Relaxed structures from a DFT study of CH3CCHCCH3 adsorbed on Al-terminated θ-CuAl2(001)

They can include metastable forms and reference structures, such as a clean host or a free molecule. Learned potentials proposed many of the starting structures, and made any amorphous part.

A slab (Al64C5Cu24H7), relaxed in rev-vdW-DF2 with the first 48 atoms held:
100
Lattice="12.0884 0 0 0 12.0884 0 0 0 25" pbc="T T F"
Al 3.979 0.957 6
Al 10.023 0.957 6
Al 0.957 2.065 6
Al 7.001 2.065 6
Al 5.088 3.979 6
Al 11.132 3.979 6
Al 2.065 5.088 6
Al 8.11 5.088 6
Al 3.979 7.001 6
Al 10.023 7.001 6
Al 0.957 8.11 6
Al 7.001 8.11 6
Al 5.088 10.023 6
Al 11.132 10.023 6
Al 2.065 11.132 6
Al 8.11 11.132 6
Cu 0 0 7.218
Cu 6.044 0 7.218
Cu 3.022 3.022 7.218
Cu 9.066 3.022 7.218
Cu 0 6.044 7.218
Cu 6.044 6.044 7.218
Cu 3.022 9.066 7.218
Cu 9.066 9.066 7.218
Al 2.065 0.957 8.435
Al 8.11 0.957 8.435
Al 5.088 2.065 8.435
Al 11.132 2.065 8.435
Al 0.957 3.979 8.435
Al 7.001 3.979 8.435
Al 3.979 5.088 8.435
Al 10.023 5.088 8.435
Al 2.065 7.001 8.435
Al 8.11 7.001 8.435
Al 5.088 8.11 8.435
Al 11.132 8.11 8.435
Al 0.957 10.023 8.435
Al 7.001 10.023 8.435
Al 3.979 11.132 8.435
Al 10.023 11.132 8.435
Cu 0 0 9.653
Cu 6.044 0 9.653
Cu 3.022 3.022 9.653
Cu 9.066 3.022 9.653
Cu 0 6.044 9.653
Cu 6.044 6.044 9.653
Cu 3.022 9.066 9.653
Cu 9.066 9.066 9.653
Al 3.979 0.928 10.774
Al 10.039 0.967 10.817
Al 7.002 2.099 10.777
Al 5.086 3.945 10.777
Al 2.05 5.077 10.817
Al 8.11 5.116 10.774
Al 3.959 6.981 10.773
Al 9.986 7.027 10.794
Al 0.951 8.122 10.823
Al 11.138 10.011 10.823
Al 2.103 11.106 10.794
Al 8.13 11.152 10.773
Al 0.954 2.056 10.867
Al 11.134 3.988 10.867
Al 6.968 8.098 10.874
Al 5.12 10.034 10.874
Cu 6.082 0.066 12.042
Cu 6.007 5.978 12.042
Cu 2.994 2.934 12.144
Cu 9.095 3.111 12.144
Cu 12.007 6.053 12.158
Cu 3.139 9.052 12.2
Cu 8.95 9.081 12.2
Cu 0.082 12.08 12.158
Al 2.448 0.57 13.073
Al 8.182 1.024 13.064
Al 5.115 2.082 13.106
Al 11.172 2.083 13.137
Al 0.916 3.961 13.137
Al 6.973 3.962 13.105
Al 3.906 5.02 13.064
Al 9.641 5.473 13.073
Al 2.041 6.943 13.104
Al 11.124 8.178 13.114
Al 0.966 9.955 13.114
Al 10.048 11.19 13.104
Al 4.807 7.663 13.365
Al 7.282 10.469 13.363
Al 7.628 7.308 13.493
Al 4.462 10.824 13.494
C 6.121 7.785 14.939
C 5.971 10.348 14.939
H 5.986 0.408 15.428
H 6.109 5.636 15.429
C 6.049 9.066 15.54
C 6.051 6.615 15.934
C 6.043 11.519 15.934
H 5.109 6.622 16.509
H 6.985 11.511 16.508
H 6.054 9.067 16.649
H 6.886 6.655 16.655
H 5.208 11.48 16.655

A slab (Al64C5Cu24H7), relaxed in rev-vdW-DF2 with the first 48 atoms held:
100
Lattice="12.0884 0 0 0 12.0884 0 0 0 25" pbc="T T F"
Al 3.979 0.957 6
Al 10.023 0.957 6
Al 0.957 2.065 6
Al 7.001 2.065 6
Al 5.088 3.979 6
Al 11.132 3.979 6
Al 2.065 5.088 6
Al 8.11 5.088 6
Al 3.979 7.001 6
Al 10.023 7.001 6
Al 0.957 8.11 6
Al 7.001 8.11 6
Al 5.088 10.023 6
Al 11.132 10.023 6
Al 2.065 11.132 6
Al 8.11 11.132 6
Cu 0 0 7.218
Cu 6.044 0 7.218
Cu 3.022 3.022 7.218
Cu 9.066 3.022 7.218
Cu 0 6.044 7.218
Cu 6.044 6.044 7.218
Cu 3.022 9.066 7.218
Cu 9.066 9.066 7.218
Al 2.065 0.957 8.435
Al 8.11 0.957 8.435
Al 5.088 2.065 8.435
Al 11.132 2.065 8.435
Al 0.957 3.979 8.435
Al 7.001 3.979 8.435
Al 3.979 5.088 8.435
Al 10.023 5.088 8.435
Al 2.065 7.001 8.435
Al 8.11 7.001 8.435
Al 5.088 8.11 8.435
Al 11.132 8.11 8.435
Al 0.957 10.023 8.435
Al 7.001 10.023 8.435
Al 3.979 11.132 8.435
Al 10.023 11.132 8.435
Cu 0 0 9.653
Cu 6.044 0 9.653
Cu 3.022 3.022 9.653
Cu 9.066 3.022 9.653
Cu 0 6.044 9.653
Cu 6.044 6.044 9.653
Cu 3.022 9.066 9.653
Cu 9.066 9.066 9.653
Al 3.958 0.958 10.825
Al 10.024 0.959 10.822
Al 0.945 2.084 10.826
Al 6.971 2.099 10.813
Al 5.065 4.001 10.819
Al 11.152 3.968 10.827
Al 8.119 5.106 10.812
Al 10.027 6.982 10.824
Al 0.977 8.089 10.822
Al 7.009 8.131 10.795
Al 5.107 10.034 10.794
Al 11.164 9.994 10.813
Al 2.082 11.14 10.813
Al 8.128 11.15 10.804
Al 2.045 5.062 10.944
Al 3.931 6.95 10.857
Cu 6.03 0.033 12.12
Cu 2.999 3.03 12.135
Cu 9.039 3.024 12.117
Cu 0.017 6.022 12.136
Cu 6.021 6.071 12.121
Cu 3.046 9.045 12.123
Cu 9.098 9.053 12.119
Cu 12.087 12.061 12.115
Al 5.245 8.277 12.968
Al 2.069 0.93 13.117
Al 8.135 0.923 13.088
Al 5.104 2.121 13.11
Al 11.171 2.104 13.054
Al 6.972 3.992 13.113
Al 9.999 5.098 13.115
Al 8.145 6.964 13.095
Al 11.19 8.123 13.112
Al 0.964 9.991 13.114
Al 7.078 10.1 13.149
Al 3.941 11.167 13.098
Al 9.989 11.155 13.088
Al 2.029 7.044 13.227
Al 4.075 4.983 13.267
Al 0.937 3.955 13.354
C 3.097 6.079 14.697
H 4.802 7.497 14.988
C 1.29 4.347 15.247
C 2.23 5.268 15.58
C 3.998 6.981 15.552
H 3.431 7.774 16.069
H 11.522 3.803 16.241
H 0.659 2.538 16.275
C 0.522 3.633 16.329
H 4.529 6.392 16.32
H 2.393 5.458 16.659
H 0.833 3.961 17.336

A slab (Al64C5Cu24H7), relaxed in rev-vdW-DF2 with the first 48 atoms held:
100
Lattice="12.0884 0 0 0 12.0884 0 0 0 25" pbc="T T F"
Al 3.979 0.957 6
Al 10.023 0.957 6
Al 0.957 2.065 6
Al 7.001 2.065 6
Al 5.088 3.979 6
Al 11.132 3.979 6
Al 2.065 5.088 6
Al 8.11 5.088 6
Al 3.979 7.001 6
Al 10.023 7.001 6
Al 0.957 8.11 6
Al 7.001 8.11 6
Al 5.088 10.023 6
Al 11.132 10.023 6
Al 2.065 11.132 6
Al 8.11 11.132 6
Cu 0 0 7.218
Cu 6.044 0 7.218
Cu 3.022 3.022 7.218
Cu 9.066 3.022 7.218
Cu 0 6.044 7.218
Cu 6.044 6.044 7.218
Cu 3.022 9.066 7.218
Cu 9.066 9.066 7.218
Al 2.065 0.957 8.435
Al 8.11 0.957 8.435
Al 5.088 2.065 8.435
Al 11.132 2.065 8.435
Al 0.957 3.979 8.435
Al 7.001 3.979 8.435
Al 3.979 5.088 8.435
Al 10.023 5.088 8.435
Al 2.065 7.001 8.435
Al 8.11 7.001 8.435
Al 5.088 8.11 8.435
Al 11.132 8.11 8.435
Al 0.957 10.023 8.435
Al 7.001 10.023 8.435
Al 3.979 11.132 8.435
Al 10.023 11.132 8.435
Cu 0 0 9.653
Cu 6.044 0 9.653
Cu 3.022 3.022 9.653
Cu 9.066 3.022 9.653
Cu 0 6.044 9.653
Cu 6.044 6.044 9.653
Cu 3.022 9.066 9.653
Cu 9.066 9.066 9.653
Al 8.114 5.117 10.745
Al 3.962 0.93 10.819
Al 10.017 0.925 10.751
Al 0.937 2.057 10.819
Al 6.992 2.078 10.813
Al 5.109 3.991 10.819
Al 11.14 3.972 10.819
Al 2.084 5.113 10.812
Al 0.931 8.109 10.795
Al 7.014 8.119 10.816
Al 5.11 10.021 10.79
Al 11.116 10.013 10.804
Al 4 7.028 10.879
Al 10.006 7.02 10.85
Al 2.044 11.103 10.884
Al 8.115 11.114 10.861
Cu 9.053 9.068 11.997
Cu 3.023 3.02 12.125
Cu 9.07 3.025 12.096
Cu 6.09 6.133 12.18
Cu 12.026 6.07 12.179
Cu 3.013 9.064 12.194
Cu 12.043 12.001 12.176
Cu 6.101 12.072 12.179
Al 8.309 0.894 12.967
Al 9.805 5.175 12.959
Al 2.066 0.925 13.113
Al 11.123 2.021 13.117
Al 5.174 2.152 13.074
Al 0.885 3.914 13.08
Al 7.032 4.042 13.129
Al 3.984 5.108 13.117
Al 2.085 6.926 13.114
Al 5.336 8.408 13.068
Al 0.675 9.713 13.076
Al 3.966 11.192 13.118
Al 8.048 7.254 13.441
Al 10.023 10.908 13.382
Al 10.739 7.949 13.49
Al 7.335 10.204 13.495
C 9.254 7.797 15.04
C 8.699 10.351 15.043
H 8.39 0.358 15.633
C 9.158 9.12 15.574
H 9.832 5.764 15.653
C 9.581 6.742 16.1
C 8.53 11.451 16.091
H 9.509 9.193 16.625
H 10.44 7.042 16.726
H 7.641 11.262 16.717
H 8.724 6.569 16.774
H 9.401 11.525 16.765

A slab (Al64C5Cu24H7), relaxed in rev-vdW-DF2 with the first 48 atoms held:
100
Lattice="12.0884 0 0 0 12.0884 0 0 0 25" pbc="T T F"
Al 3.979 0.957 6
Al 10.023 0.957 6
Al 0.957 2.065 6
Al 7.001 2.065 6
Al 5.088 3.979 6
Al 11.132 3.979 6
Al 2.065 5.088 6
Al 8.11 5.088 6
Al 3.979 7.001 6
Al 10.023 7.001 6
Al 0.957 8.11 6
Al 7.001 8.11 6
Al 5.088 10.023 6
Al 11.132 10.023 6
Al 2.065 11.132 6
Al 8.11 11.132 6
Cu 0 0 7.218
Cu 6.044 0 7.218
Cu 3.022 3.022 7.218
Cu 9.066 3.022 7.218
Cu 0 6.044 7.218
Cu 6.044 6.044 7.218
Cu 3.022 9.066 7.218
Cu 9.066 9.066 7.218
Al 2.065 0.957 8.435
Al 8.11 0.957 8.435
Al 5.088 2.065 8.435
Al 11.132 2.065 8.435
Al 0.957 3.979 8.435
Al 7.001 3.979 8.435
Al 3.979 5.088 8.435
Al 10.023 5.088 8.435
Al 2.065 7.001 8.435
Al 8.11 7.001 8.435
Al 5.088 8.11 8.435
Al 11.132 8.11 8.435
Al 0.957 10.023 8.435
Al 7.001 10.023 8.435
Al 3.979 11.132 8.435
Al 10.023 11.132 8.435
Cu 0 0 9.653
Cu 6.044 0 9.653
Cu 3.022 3.022 9.653
Cu 9.066 3.022 9.653
Cu 0 6.044 9.653
Cu 6.044 6.044 9.653
Cu 3.022 9.066 9.653
Cu 9.066 9.066 9.653
Al 3.97 0.924 10.778
Al 0.951 2.096 10.775
Al 7.002 2.085 10.813
Al 5.08 3.986 10.805
Al 11.156 4 10.792
Al 8.108 5.098 10.824
Al 10.016 6.978 10.815
Al 0.967 8.1 10.809
Al 6.966 8.101 10.834
Al 5.089 10.009 10.818
Al 11.148 10.012 10.803
Al 2.069 11.15 10.785
Al 8.137 11.154 10.815
Al 10.034 0.982 10.882
Al 2.069 5.063 10.911
Al 3.922 6.969 10.854
Cu 3.042 2.964 12.049
Cu 12.064 0.08 12.141
Cu 2.993 9.092 12.091
Cu 9.045 9.055 12.117
Cu 6.059 12.072 12.112
Cu 9.126 3.028 12.16
Cu 0.072 6.04 12.176
Cu 5.945 6.03 12.185
Al 2.096 0.929 13.092
Al 8.145 0.926 13.116
Al 5.138 2.034 13.061
Al 11.489 2.435 13.072
Al 7.005 3.933 13.112
Al 10.007 5.144 13.114
Al 8.108 6.958 13.109
Al 5.044 8.15 13.138
Al 11.108 8.156 13.093
Al 6.941 9.96 13.092
Al 0.881 10.084 13.062
Al 9.984 11.146 13.113
Al 3.963 11.155 13.118
Al 4.223 4.704 13.407
Al 1.722 7.424 13.415
Al 1.384 4.272 13.534
C 2.861 4.722 14.93
C 2.467 7.23 15.221
H 3.135 2.566 15.352
C 2.863 6 15.653
H 3.104 9.27 15.655
C 3.049 3.528 15.885
C 2.57 8.427 16.132
H 1.573 8.817 16.402
H 3.96 3.639 16.501
H 2.195 3.437 16.579
H 3.263 5.937 16.685
H 3.101 8.182 17.068
